Relaxed structures: Fd-3m NdPt2(111) on Fm-3m Cu(111)

4 cells of NdPt2(111) on 19 of Cu(111), with [1-10] along [2-53]; the film is strained by +0.5% and +0.5% in the plane and −0.3% along its normal. The learned potential PET-MAD placed the film on the substrate, for up to three pairs of terminations. DFT then relaxed up to 6 Å on each side of the interface, with the rest of the substrate held and the rest of the film rigid, and the same atoms of each slab alone.

The interface (114 Cu, 24 Nd and 48 Pt atoms), relaxed in r2SCAN+rVV10:
186
Lattice="-1.262 -10.929 0 8.8338 -6.5574 0 0 0 38.4" pbc="T T F"
Cu 5.048 -14.577 6.665
Cu 7.572 -14.577 6.665
Cu 1.262 -12.391 6.665
Cu 3.787 -12.391 6.665
Cu 6.31 -12.391 6.665
Cu 0.001 -10.205 6.665
Cu 2.525 -10.205 6.665
Cu 5.048 -10.205 6.665
Cu 7.572 -10.205 6.665
Cu 1.263 -8.019 6.665
Cu 3.787 -8.019 6.665
Cu 6.31 -8.019 6.665
Cu 0.001 -5.834 6.665
Cu 2.525 -5.834 6.665
Cu 5.048 -5.834 6.665
Cu 7.572 -5.834 6.665
Cu 1.263 -3.648 6.665
Cu 3.787 -3.648 6.665
Cu 0.001 -1.462 6.665
Cu 7.572 -16.034 8.692
Cu 3.786 -13.849 8.692
Cu 6.31 -13.849 8.692
Cu 0 -11.663 8.692
Cu 2.524 -11.663 8.692
Cu 5.048 -11.663 8.692
Cu 7.572 -11.663 8.692
Cu 1.262 -9.477 8.692
Cu 3.786 -9.477 8.692
Cu 6.31 -9.477 8.692
Cu 0 -7.291 8.692
Cu 2.524 -7.291 8.692
Cu 5.048 -7.291 8.692
Cu 7.572 -7.291 8.692
Cu 1.262 -5.106 8.692
Cu 3.786 -5.106 8.692
Cu 6.31 -5.106 8.692
Cu 0 -2.92 8.692
Cu 2.524 -2.92 8.692
Cu 6.315 -15.298 10.725
Cu 2.529 -13.113 10.725
Cu 5.053 -13.113 10.725
Cu 7.577 -13.113 10.725
Cu -1.257 -10.927 10.725
Cu 1.267 -10.927 10.725
Cu 3.791 -10.927 10.725
Cu 6.315 -10.927 10.725
Cu 0.005 -8.741 10.725
Cu 2.529 -8.741 10.725
Cu 5.053 -8.741 10.725
Cu 7.577 -8.741 10.725
Cu 1.267 -6.555 10.725
Cu 3.791 -6.555 10.725
Cu 6.315 -6.555 10.725
Cu 0.005 -4.369 10.725
Cu 2.529 -4.369 10.725
Cu 5.053 -4.369 10.725
Cu 1.267 -2.184 10.725
Cu 7.582 -14.58 12.749
Cu 6.316 -12.394 12.745
Cu 0.012 -5.834 12.743
Cu 5.037 -14.59 12.768
Cu 1.274 -12.388 12.777
Cu 3.786 -12.404 12.777
Cu 0.025 -10.203 12.781
Cu 2.546 -10.209 12.792
Cu 5.053 -10.208 12.778
Cu 7.583 -10.184 12.766
Cu 1.295 -8.033 12.769
Cu 3.813 -8.02 12.802
Cu 6.316 -8.009 12.799
Cu 2.54 -5.831 12.777
Cu 5.055 -5.846 12.802
Cu 7.589 -5.835 12.787
Cu 3.79 -3.655 12.79
Cu 1.266 -3.633 12.771
Cu 0.01 -1.449 12.79
Cu 7.575 -11.641 14.742
Cu 0.028 -7.318 14.748
Cu 7.609 -16.022 14.809
Cu 6.28 -13.872 14.752
Cu 0.009 -11.664 14.832
Cu 2.517 -11.679 14.836
Cu 5.038 -11.709 14.79
Cu 6.279 -9.483 14.817
Cu 2.54 -7.272 14.818
Cu 1.234 -5.082 14.779
Cu 6.319 -5.131 14.829
Cu 2.511 -2.905 14.823
Cu 3.766 -13.864 14.865
Cu 1.278 -9.488 14.865
Cu 3.789 -9.474 14.86
Cu 5.047 -7.296 14.941
Cu 7.561 -7.297 14.861
Cu 3.791 -5.119 14.857
Cu -0.01 -2.907 14.852
Cu 7.569 -13.128 16.642
Cu 6.403 -15.285 16.809
Cu 6.281 -11.052 16.779
Cu 3.798 -10.986 16.831
Cu -1.237 -10.904 16.837
Cu 1.182 -6.476 16.774
Cu 2.459 -4.351 16.804
Cu 1.278 -10.912 16.941
Cu 7.481 -8.794 16.887
Cu 2.513 -8.678 16.886
Cu -0.074 -4.36 16.945
Cu 5.082 -4.415 16.897
Cu 1.193 -2.189 16.927
Cu 2.517 -13.15 16.954
Cu 5.048 -13.189 16.956
Cu 5.03 -8.778 17.029
Cu 0.044 -8.7 16.991
Cu 3.735 -6.553 17.035
Cu 6.315 -6.545 17.02
Pt 5.412 -15.715 18.994
Pt 1.178 -12.408 19.008
Pt 6.27 -10.059 18.994
Pt 1.92 -7.121 18.99
Nd 7.465 -13.134 19.374
Nd 3.088 -9.904 19.438
Nd 8.121 -7.626 19.444
Nd 3.64 -4.398 19.437
Pt 1.157 -5.521 21.143
Pt 7.138 -15.858 21.163
Pt 4.951 -14.214 21.183
Pt 2.743 -12.579 21.212
Pt 5.285 -11.483 21.163
Pt 0.513 -10.966 21.202
Pt 7.804 -10.409 21.183
Pt 0.842 -8.238 21.193
Pt 3.373 -7.136 21.249
Pt 1.496 -2.772 21.203
Pt 5.596 -8.759 21.251
Pt 5.884 -6.023 21.252
Nd 7.477 -13.145 22.767
Nd 3.058 -9.868 22.809
Nd 8.112 -7.683 22.812
Nd 3.687 -4.398 22.811
Pt 4.336 -12.764 23.376
Pt -0.118 -9.501 23.376
Pt 4.948 -7.311 23.411
Pt 0.54 -4.061 23.371
Nd 5.584 -15.684 23.904
Nd 1.168 -12.413 23.91
Nd 6.22 -10.235 23.906
Nd 1.787 -6.954 23.904
Pt 3.372 -14.058 25.581
Pt 5.893 -12.964 25.584
Pt 3.689 -11.323 25.588
Pt -1.045 -10.779 25.581
Pt 1.476 -9.685 25.584
Pt 4.003 -8.593 25.581
Pt -0.728 -8.045 25.588
Pt 6.524 -7.5 25.584
Pt 4.32 -5.859 25.588
Pt -0.414 -5.314 25.581
Pt 2.107 -4.221 25.584
Pt -0.097 -2.58 25.588
Nd 5.577 -15.692 27.279
Nd 1.16 -12.413 27.279
Nd 6.208 -10.227 27.279
Nd 1.791 -6.949 27.279
Pt 7.472 -13.142 27.839
Pt 3.055 -9.863 27.839
Pt 8.103 -7.677 27.839
Pt 3.686 -4.399 27.839
Nd 4.315 -12.774 28.345
Nd -0.102 -9.495 28.345
Nd 4.946 -7.309 28.345
Nd 0.529 -4.031 28.345
Pt 6.527 -14.429 30.114
Pt 6.842 -11.675 30.11
Pt 2.11 -11.15 30.114
Pt 4.651 -10.048 30.108
Pt 7.158 -8.964 30.114
Pt 2.425 -8.396 30.11
Pt 0.234 -6.77 30.108
Pt 7.473 -6.21 30.11
Pt 2.741 -5.686 30.114
Pt 5.282 -4.584 30.108
Pt 3.056 -2.931 30.11
Pt 0.865 -1.305 30.108
Nd 4.315 -12.78 31.625
Nd -0.102 -9.501 31.625
Nd 4.946 -7.315 31.625
Nd 0.529 -4.037 31.625

The strained slab of Fd-3m NdPt2(111) alone (24 Nd and 48 Pt atoms), relaxed in r2SCAN+rVV10:
72
Lattice="-1.262 -10.929 0 8.8338 -6.5574 0 0 0 25.92" pbc="T T F"
Pt 5.572 -15.716 6.715
Pt 1.152 -12.442 6.718
Pt 6.209 -10.229 6.714
Pt 1.812 -6.951 6.718
Nd 3.044 -9.799 7.145
Nd 8.021 -7.633 7.137
Nd 3.656 -4.353 7.137
Nd 7.424 -13.082 7.15
Pt 7.134 -15.856 8.923
Pt 4.927 -14.243 8.899
Pt 2.717 -12.577 8.921
Pt 5.264 -11.495 8.919
Pt 0.508 -10.973 8.906
Pt 7.77 -10.404 8.923
Pt 5.573 -8.781 8.916
Pt 0.851 -8.223 8.917
Pt 3.351 -7.129 8.932
Pt 5.895 -6.027 8.931
Pt 1.152 -5.509 8.916
Pt 1.484 -2.757 8.926
Nd 7.469 -13.153 10.516
Nd 3.045 -9.877 10.511
Nd 8.104 -7.686 10.51
Nd 3.679 -4.406 10.51
Pt 4.31 -12.784 11.077
Pt -0.107 -9.503 11.077
Pt 4.943 -7.32 11.084
Pt 0.525 -4.04 11.081
Nd 5.57 -15.693 11.633
Nd 1.155 -12.415 11.637
Nd 6.202 -10.229 11.634
Nd 1.789 -6.953 11.637
Pt 3.364 -14.057 13.279
Pt 5.885 -12.964 13.282
Pt 3.681 -11.323 13.286
Pt -1.053 -10.778 13.279
Pt 1.468 -9.685 13.282
Pt 3.995 -8.593 13.279
Pt -0.736 -8.044 13.286
Pt 6.516 -7.499 13.282
Pt 4.312 -5.859 13.286
Pt -0.422 -5.314 13.279
Pt 2.099 -4.221 13.282
Pt -0.105 -2.58 13.286
Nd 5.569 -15.691 14.977
Nd 1.152 -12.413 14.977
Nd 6.2 -10.227 14.977
Nd 1.783 -6.948 14.977
Pt 7.464 -13.141 15.537
Pt 3.047 -9.863 15.537
Pt 8.095 -7.677 15.537
Pt 3.678 -4.398 15.537
Nd 4.306 -12.774 16.043
Nd -0.11 -9.495 16.043
Nd 4.937 -7.309 16.043
Nd 0.521 -4.03 16.043
Pt 6.519 -14.428 17.812
Pt 6.833 -11.674 17.808
Pt 2.102 -11.15 17.812
Pt 4.643 -10.048 17.806
Pt 7.15 -8.964 17.812
Pt 2.417 -8.396 17.808
Pt 0.226 -6.769 17.806
Pt 7.464 -6.21 17.808
Pt 2.733 -5.685 17.812
Pt 5.274 -4.584 17.806
Pt 3.047 -2.931 17.808
Pt 0.857 -1.305 17.806
Nd 4.307 -12.78 19.323
Nd -0.11 -9.501 19.323
Nd 4.938 -7.315 19.323
Nd 0.521 -4.036 19.323

The interface (114 Cu, 24 Nd and 48 Pt atoms), relaxed in r2SCAN+rVV10:
186
Lattice="-1.262 -10.929 0 8.8338 -6.5574 0 0 0 38.4" pbc="T T F"
Cu 5.048 -14.577 7.263
Cu 7.572 -14.577 7.263
Cu 1.262 -12.391 7.263
Cu 3.787 -12.391 7.263
Cu 6.31 -12.391 7.263
Cu 0.001 -10.205 7.263
Cu 2.525 -10.205 7.263
Cu 5.048 -10.205 7.263
Cu 7.572 -10.205 7.263
Cu 1.263 -8.019 7.263
Cu 3.787 -8.019 7.263
Cu 6.31 -8.019 7.263
Cu 0.001 -5.834 7.263
Cu 2.525 -5.834 7.263
Cu 5.048 -5.834 7.263
Cu 7.572 -5.834 7.263
Cu 1.263 -3.648 7.263
Cu 3.787 -3.648 7.263
Cu 0.001 -1.462 7.263
Cu 7.572 -16.034 9.29
Cu 3.786 -13.849 9.29
Cu 6.31 -13.849 9.29
Cu 0 -11.663 9.29
Cu 2.524 -11.663 9.29
Cu 5.048 -11.663 9.29
Cu 7.572 -11.663 9.29
Cu 1.262 -9.477 9.29
Cu 3.786 -9.477 9.29
Cu 6.31 -9.477 9.29
Cu 0 -7.291 9.29
Cu 2.524 -7.291 9.29
Cu 5.048 -7.291 9.29
Cu 7.572 -7.291 9.29
Cu 1.262 -5.106 9.29
Cu 3.786 -5.106 9.29
Cu 6.31 -5.106 9.29
Cu 0 -2.92 9.29
Cu 2.524 -2.92 9.29
Cu 6.315 -15.298 11.323
Cu 2.529 -13.113 11.323
Cu 5.053 -13.113 11.323
Cu 7.577 -13.113 11.323
Cu -1.257 -10.927 11.323
Cu 1.267 -10.927 11.323
Cu 3.791 -10.927 11.323
Cu 6.315 -10.927 11.323
Cu 0.005 -8.741 11.323
Cu 2.529 -8.741 11.323
Cu 5.053 -8.741 11.323
Cu 7.577 -8.741 11.323
Cu 1.267 -6.555 11.323
Cu 3.791 -6.555 11.323
Cu 6.315 -6.555 11.323
Cu 0.005 -4.369 11.323
Cu 2.529 -4.369 11.323
Cu 5.053 -4.369 11.323
Cu 1.267 -2.184 11.323
Cu 1.279 -12.395 13.342
Cu 1.252 -3.655 13.342
Cu 0.003 -1.449 13.345
Cu 5.07 -14.597 13.387
Cu 7.591 -14.557 13.393
Cu 3.793 -12.396 13.367
Cu 6.296 -12.392 13.386
Cu 0.007 -10.19 13.362
Cu 2.535 -10.169 13.364
Cu 5.038 -10.213 13.402
Cu 7.564 -10.211 13.363
Cu 1.27 -7.997 13.404
Cu 3.795 -8.015 13.409
Cu 6.288 -8.031 13.369
Cu 0 -5.83 13.371
Cu 2.555 -5.848 13.369
Cu 5.071 -5.844 13.403
Cu 7.586 -5.829 13.373
Cu 3.806 -3.652 13.356
Cu 2.526 -11.578 15.345
Cu 2.483 -2.96 15.345
Cu 7.569 -15.992 15.412
Cu 3.83 -13.871 15.396
Cu 0.048 -11.678 15.358
Cu 7.535 -11.689 15.406
Cu 1.236 -9.465 15.425
Cu 6.31 -9.5 15.431
Cu 7.504 -7.329 15.359
Cu 1.326 -5.148 15.36
Cu 3.81 -5.087 15.416
Cu -0.016 -2.871 15.361
Cu 6.312 -13.846 15.459
Cu 4.997 -11.668 15.488
Cu 3.793 -9.466 15.503
Cu 2.528 -7.3 15.504
Cu 5.04 -7.291 15.51
Cu 0.02 -7.247 15.5
Cu 6.339 -5.146 15.496
Cu 2.468 -13.043 17.157
Cu 8.784 -6.644 17.196
Cu 0.076 -4.376 17.19
Cu 1.147 -10.974 17.544
Cu 6.264 -10.952 17.493
Cu 2.415 -8.802 17.504
Cu 5.126 -8.796 17.53
Cu -0.018 -8.719 17.509
Cu 3.77 -6.442 17.496
Cu 5.06 -4.371 17.508
Cu 2.536 -4.272 17.532
Cu 1.25 -2.197 17.523
Cu 6.251 -15.286 17.575
Cu 7.572 -13.153 17.592
Cu 5.044 -13.081 17.584
Cu 7.636 -8.814 17.558
Cu 3.696 -10.914 17.692
Cu 6.316 -6.614 17.705
Cu 1.291 -6.505 17.71
Nd 7.518 -16.757 19.713
Nd 3.04 -13.427 19.7
Nd 8.171 -11.226 19.713
Pt 6.257 -13.804 19.829
Nd 3.726 -7.974 19.817
Pt 1.952 -10.429 19.869
Pt 6.739 -8.283 19.868
Pt 2.466 -5.207 19.875
Nd 5.62 -5.394 20.546
Nd 5.007 -10.91 20.552
Nd 0.546 -7.622 20.553
Nd 1.191 -2.146 20.606
Pt 6.87 -15.248 22.211
Pt 4.687 -13.623 22.204
Pt 7.188 -12.546 22.213
Pt 2.453 -11.966 22.212
Pt 0.274 -10.35 22.203
Pt 7.498 -9.783 22.2
Pt 7.82 -7.086 22.22
Pt 0.904 -4.871 22.223
Pt 3.396 -3.796 22.2
Pt 2.766 -9.265 22.3
Pt 5.324 -8.155 22.301
Pt 3.085 -6.496 22.302
Nd 4.991 -10.899 23.921
Nd 0.563 -7.614 23.921
Nd 5.625 -5.42 23.917
Nd 1.203 -2.147 23.93
Pt 7.522 -16.728 24.441
Pt 3.101 -13.45 24.439
Pt 8.144 -11.257 24.443
Pt 3.729 -7.981 24.485
Nd 6.255 -13.819 24.977
Nd 1.838 -10.54 24.977
Nd 6.886 -8.354 24.977
Nd 2.469 -5.076 24.977
Pt 4.36 -9.449 26.649
Pt -0.057 -6.171 26.649
Pt 4.991 -3.985 26.649
Pt 0.574 -0.706 26.649
Pt 4.044 -12.179 26.655
Pt 6.572 -11.089 26.651
Pt -0.373 -8.901 26.655
Pt 2.155 -7.81 26.651
Pt 4.675 -6.715 26.655
Pt 7.203 -5.624 26.651
Pt 0.258 -3.436 26.655
Pt 2.786 -2.346 26.651
Nd 6.259 -13.818 28.374
Nd 1.842 -10.539 28.374
Nd 6.89 -8.354 28.374
Nd 2.473 -5.075 28.374
Pt 4.995 -10.904 28.854
Pt 0.578 -7.626 28.854
Pt 5.626 -5.44 28.854
Pt 1.209 -2.161 28.854
Nd 7.523 -16.729 29.981
Nd 3.106 -13.45 29.981
Nd 8.154 -11.264 29.981
Nd 3.737 -7.985 29.981
Pt 5.327 -15.066 31.04
Pt 7.808 -13.993 31.044
Pt 5.638 -12.38 31.044
Pt 0.91 -11.787 31.04
Pt 3.391 -10.714 31.044
Pt 5.958 -9.601 31.04
Pt 1.221 -9.101 31.044
Pt 8.439 -8.528 31.044
Pt 6.269 -6.915 31.044
Pt 1.541 -6.323 31.04
Pt 4.022 -5.25 31.044
Pt 1.852 -3.636 31.044

The strained slab of Fd-3m NdPt2(111) alone (24 Nd and 48 Pt atoms), relaxed in r2SCAN+rVV10:
72
Lattice="-1.262 -10.929 0 8.8338 -6.5574 0 0 0 25.6" pbc="T T F"
Nd 7.461 -16.685 7.141
Nd 3.132 -13.448 7.168
Nd 8.212 -11.276 7.176
Nd 3.696 -7.953 7.168
Pt 6.215 -13.821 7.648
Pt 1.793 -10.465 7.65
Pt 6.847 -8.236 7.656
Pt 2.436 -5.058 7.657
Nd 5.027 -10.893 8.344
Nd 1.237 -2.104 8.35
Nd 0.567 -7.659 8.37
Nd 5.619 -5.453 8.372
Pt 7.524 -9.801 9.839
Pt 6.881 -15.267 9.893
Pt 4.674 -13.619 9.916
Pt 7.203 -12.524 9.88
Pt 2.483 -11.982 9.851
Pt 0.259 -10.345 9.935
Pt 2.793 -9.253 9.912
Pt 5.307 -8.163 9.931
Pt 7.841 -7.07 9.932
Pt 3.099 -6.521 9.889
Pt 0.888 -4.882 9.915
Pt 3.408 -3.774 9.897
Nd 4.98 -10.872 11.634
Nd 0.561 -7.587 11.647
Nd 5.606 -5.404 11.65
Nd 1.19 -2.138 11.638
Pt 7.501 -16.697 12.144
Pt 3.081 -13.418 12.134
Pt 8.123 -11.236 12.131
Pt 3.712 -7.957 12.141
Nd 6.241 -13.795 12.665
Nd 1.824 -10.517 12.665
Nd 6.872 -8.331 12.665
Nd 2.455 -5.052 12.665
Pt 4.029 -12.156 14.343
Pt 6.557 -11.065 14.339
Pt 4.346 -9.425 14.336
Pt -0.388 -8.877 14.343
Pt 2.141 -7.786 14.339
Pt 4.66 -6.691 14.343
Pt -0.071 -6.147 14.336
Pt 7.188 -5.6 14.339
Pt 4.977 -3.961 14.336
Pt 0.243 -3.412 14.343
Pt 2.772 -2.322 14.339
Pt 0.56 -0.682 14.336
Nd 6.244 -13.794 16.061
Nd 1.827 -10.516 16.061
Nd 6.875 -8.33 16.061
Nd 2.458 -5.051 16.061
Pt 4.98 -10.881 16.542
Pt 0.563 -7.602 16.542
Pt 5.611 -5.416 16.542
Pt 1.194 -2.137 16.542
Nd 7.509 -16.705 17.669
Nd 3.092 -13.426 17.669
Nd 8.14 -11.24 17.669
Nd 3.723 -7.962 17.669
Pt 5.313 -15.042 18.728
Pt 7.794 -13.969 18.731
Pt 5.624 -12.356 18.732
Pt 0.896 -11.763 18.728
Pt 3.377 -10.69 18.731
Pt 5.944 -9.578 18.728
Pt 1.207 -9.077 18.732
Pt 8.425 -8.505 18.731
Pt 6.255 -6.891 18.732
Pt 1.527 -6.299 18.728
Pt 4.008 -5.226 18.731
Pt 1.838 -3.613 18.732

The interface (114 Cu, 24 Nd and 48 Pt atoms), relaxed in r2SCAN+rVV10:
186
Lattice="-1.262 -10.929 0 8.8338 -6.5574 0 0 0 40.32" pbc="T T F"
Cu 5.048 -14.577 7.444
Cu 7.572 -14.577 7.444
Cu 1.262 -12.391 7.444
Cu 3.787 -12.391 7.444
Cu 6.31 -12.391 7.444
Cu 0.001 -10.205 7.444
Cu 2.525 -10.205 7.444
Cu 5.048 -10.205 7.444
Cu 7.572 -10.205 7.444
Cu 1.263 -8.019 7.444
Cu 3.787 -8.019 7.444
Cu 6.31 -8.019 7.444
Cu 0.001 -5.834 7.444
Cu 2.525 -5.834 7.444
Cu 5.048 -5.834 7.444
Cu 7.572 -5.834 7.444
Cu 1.263 -3.648 7.444
Cu 3.787 -3.648 7.444
Cu 0.001 -1.462 7.444
Cu 7.572 -16.034 9.472
Cu 3.786 -13.849 9.472
Cu 6.31 -13.849 9.472
Cu 0 -11.663 9.472
Cu 2.524 -11.663 9.472
Cu 5.048 -11.663 9.472
Cu 7.572 -11.663 9.472
Cu 1.262 -9.477 9.472
Cu 3.786 -9.477 9.472
Cu 6.31 -9.477 9.472
Cu 0 -7.291 9.472
Cu 2.524 -7.291 9.472
Cu 5.048 -7.291 9.472
Cu 7.572 -7.291 9.472
Cu 1.262 -5.106 9.472
Cu 3.786 -5.106 9.472
Cu 6.31 -5.106 9.472
Cu 0 -2.92 9.472
Cu 2.524 -2.92 9.472
Cu 6.315 -15.298 11.504
Cu 2.529 -13.113 11.504
Cu 5.053 -13.113 11.504
Cu 7.577 -13.113 11.504
Cu -1.257 -10.927 11.504
Cu 1.267 -10.927 11.504
Cu 3.791 -10.927 11.504
Cu 6.315 -10.927 11.504
Cu 0.005 -8.741 11.504
Cu 2.529 -8.741 11.504
Cu 5.053 -8.741 11.504
Cu 7.577 -8.741 11.504
Cu 1.267 -6.555 11.504
Cu 3.791 -6.555 11.504
Cu 6.315 -6.555 11.504
Cu 0.005 -4.369 11.504
Cu 2.529 -4.369 11.504
Cu 5.053 -4.369 11.504
Cu 1.267 -2.184 11.504
Cu 5.061 -14.58 13.565
Cu 7.585 -14.576 13.558
Cu 1.268 -12.392 13.562
Cu 3.8 -12.392 13.558
Cu 6.323 -12.392 13.551
Cu 0.016 -10.211 13.563
Cu 2.543 -10.202 13.554
Cu 5.059 -10.205 13.565
Cu 7.585 -10.206 13.556
Cu 1.265 -8.026 13.553
Cu 3.801 -8.017 13.554
Cu 6.333 -8.025 13.554
Cu 0.016 -5.831 13.564
Cu 2.541 -5.836 13.554
Cu 5.059 -5.835 13.556
Cu 7.579 -5.831 13.553
Cu 1.276 -3.654 13.553
Cu 3.801 -3.637 13.553
Cu 0.018 -1.456 13.563
Cu 7.579 -16.047 15.583
Cu 3.811 -13.854 15.614
Cu 6.322 -13.839 15.604
Cu 0.009 -11.665 15.645
Cu 2.522 -11.659 15.581
Cu 5.063 -11.673 15.605
Cu 7.566 -11.667 15.602
Cu 1.289 -9.494 15.607
Cu 6.305 -9.493 15.613
Cu 3.794 -9.448 15.614
Cu 0.003 -7.273 15.611
Cu 2.495 -7.317 15.581
Cu 5.09 -7.313 15.586
Cu 7.581 -7.27 15.604
Cu 1.296 -5.123 15.616
Cu 3.792 -5.065 15.581
Cu 6.292 -5.123 15.614
Cu 0.015 -2.914 15.581
Cu 2.508 -2.932 15.605
Cu 3.782 -6.556 17.446
Cu 6.279 -15.297 17.572
Cu 2.506 -13.134 17.568
Cu 3.8 -10.905 17.568
Cu 0.025 -8.745 17.564
Cu 7.56 -8.718 17.57
Cu 0.011 -4.399 17.563
Cu 5.048 -13.117 17.717
Cu 7.572 -13.112 17.719
Cu 1.262 -10.925 17.726
Cu 6.304 -10.927 17.721
Cu 8.83 -6.557 17.716
Cu 1.264 -2.189 17.718
Cu 2.529 -8.742 17.765
Cu 5.051 -8.734 17.75
Cu 1.264 -6.567 17.754
Cu 6.304 -6.549 17.761
Cu 2.519 -4.378 17.765
Cu 5.037 -4.369 17.752
Nd 7.595 -15.312 20.079
Nd 3.179 -12.035 20.08
Nd 8.227 -9.85 20.079
Nd 3.815 -6.569 20.086
Pt 5.734 -10.97 21.645
Pt 1.309 -7.699 21.648
Pt 6.348 -5.506 21.644
Pt 1.925 -2.235 21.648
Pt 5.403 -13.663 21.659
Pt 7.902 -12.602 21.659
Pt 1.002 -10.397 21.66
Pt 3.491 -9.311 21.657
Pt 6.046 -8.202 21.661
Pt 8.535 -7.115 21.661
Pt 1.624 -4.932 21.657
Pt 4.112 -3.844 21.661
Nd 7.611 -15.335 23.309
Nd 3.197 -12.055 23.31
Nd 8.245 -9.872 23.31
Nd 3.827 -6.592 23.313
Pt 4.457 -14.971 23.822
Pt 0.041 -11.692 23.823
Pt 5.089 -9.509 23.822
Pt 0.671 -6.229 23.822
Nd 6.35 -12.417 24.367
Nd 1.933 -9.139 24.367
Nd 6.982 -6.953 24.366
Nd 2.564 -3.674 24.367
Pt 6.032 -15.154 26.03
Pt 3.828 -13.513 26.035
Pt 1.615 -11.875 26.03
Pt 4.142 -10.783 26.028
Pt -0.589 -10.234 26.035
Pt 6.663 -9.689 26.03
Pt 4.459 -8.049 26.035
Pt -0.274 -7.504 26.028
Pt 2.246 -6.41 26.03
Pt 4.773 -5.318 26.028
Pt 0.042 -4.77 26.035
Pt 0.356 -2.039 26.028
Nd 6.348 -12.42 27.716
Nd 1.931 -9.142 27.716
Nd 6.979 -6.956 27.716
Nd 2.562 -3.677 27.716
Pt 7.611 -15.334 28.267
Pt 3.194 -12.055 28.267
Pt 8.242 -9.869 28.267
Pt 3.825 -6.59 28.267
Nd 4.454 -14.967 28.884
Nd 0.037 -11.688 28.884
Nd 5.085 -9.503 28.884
Nd 0.668 -6.224 28.884
Pt 6.657 -16.6 30.492
Pt 6.993 -13.87 30.496
Pt 2.24 -13.321 30.492
Pt 4.772 -12.249 30.494
Pt 7.288 -11.136 30.492
Pt 2.577 -10.591 30.496
Pt 0.355 -8.97 30.494
Pt 7.624 -8.405 30.496
Pt 2.871 -7.857 30.492
Pt 5.403 -6.785 30.494
Pt 3.208 -5.127 30.496
Pt 0.986 -3.506 30.494
Nd 4.457 -14.964 32.422
Nd 0.04 -11.685 32.422
Nd 5.088 -9.499 32.422
Nd 0.671 -6.221 32.422
Pt 6.358 -12.404 32.712
Pt 1.941 -9.125 32.712
Pt 6.989 -6.939 32.712
Pt 2.572 -3.661 32.712

The strained slab of Fd-3m NdPt2(111) alone (24 Nd and 48 Pt atoms), relaxed in r2SCAN+rVV10:
72
Lattice="-1.262 -10.929 0 8.8338 -6.5574 0 0 0 25.92" pbc="T T F"
Nd 7.608 -15.332 6.75
Nd 3.204 -12.059 6.745
Nd 8.248 -9.88 6.749
Nd 3.843 -6.603 6.751
Pt 5.551 -13.769 8.221
Pt 7.939 -12.463 8.222
Pt 5.606 -11.046 8.22
Pt 1.131 -10.481 8.22
Pt 3.525 -9.179 8.219
Pt 6.187 -8.305 8.222
Pt 1.192 -7.762 8.219
Pt 8.571 -6.989 8.218
Pt 6.231 -5.583 8.218
Pt 1.76 -5.016 8.223
Pt 4.152 -3.714 8.218
Pt 1.82 -2.296 8.216
Nd 7.628 -15.34 9.959
Nd 3.207 -12.062 9.955
Nd 8.257 -9.873 9.958
Nd 3.835 -6.596 9.959
Pt 4.47 -14.972 10.412
Pt 0.054 -11.692 10.41
Pt 5.101 -9.506 10.412
Pt 0.686 -6.227 10.412
Nd 6.362 -12.417 10.973
Nd 1.947 -9.139 10.972
Nd 6.992 -6.95 10.973
Nd 2.576 -3.673 10.972
Pt 6.044 -15.152 12.64
Pt 3.84 -13.512 12.644
Pt 1.627 -11.874 12.64
Pt 4.155 -10.781 12.638
Pt -0.577 -10.233 12.644
Pt 6.675 -9.688 12.64
Pt 4.471 -8.047 12.644
Pt -0.262 -7.503 12.638
Pt 2.258 -6.409 12.64
Pt 4.785 -5.317 12.638
Pt 0.055 -4.769 12.644
Pt 0.369 -2.038 12.638
Nd 6.36 -12.419 14.326
Nd 1.943 -9.14 14.326
Nd 6.991 -6.955 14.326
Nd 2.574 -3.676 14.326
Pt 7.623 -15.332 14.877
Pt 3.206 -12.054 14.877
Pt 8.254 -9.868 14.877
Pt 3.837 -6.589 14.877
Nd 4.466 -14.966 15.494
Nd 0.049 -11.687 15.494
Nd 5.097 -9.502 15.494
Nd 0.68 -6.223 15.494
Pt 6.669 -16.599 17.102
Pt 7.006 -13.868 17.106
Pt 2.252 -13.32 17.102
Pt 4.784 -12.248 17.104
Pt 7.3 -11.134 17.102
Pt 2.589 -10.59 17.106
Pt 0.367 -8.969 17.104
Pt 7.637 -8.404 17.106
Pt 2.883 -7.856 17.102
Pt 5.415 -6.783 17.104
Pt 3.22 -5.125 17.106
Pt 0.998 -3.505 17.104
Nd 4.469 -14.962 19.032
Nd 0.052 -11.684 19.032
Nd 5.1 -9.498 19.032
Nd 0.683 -6.219 19.032
Pt 6.37 -12.403 19.322
Pt 1.953 -9.124 19.322
Pt 7.001 -6.938 19.322
Pt 2.584 -3.659 19.322
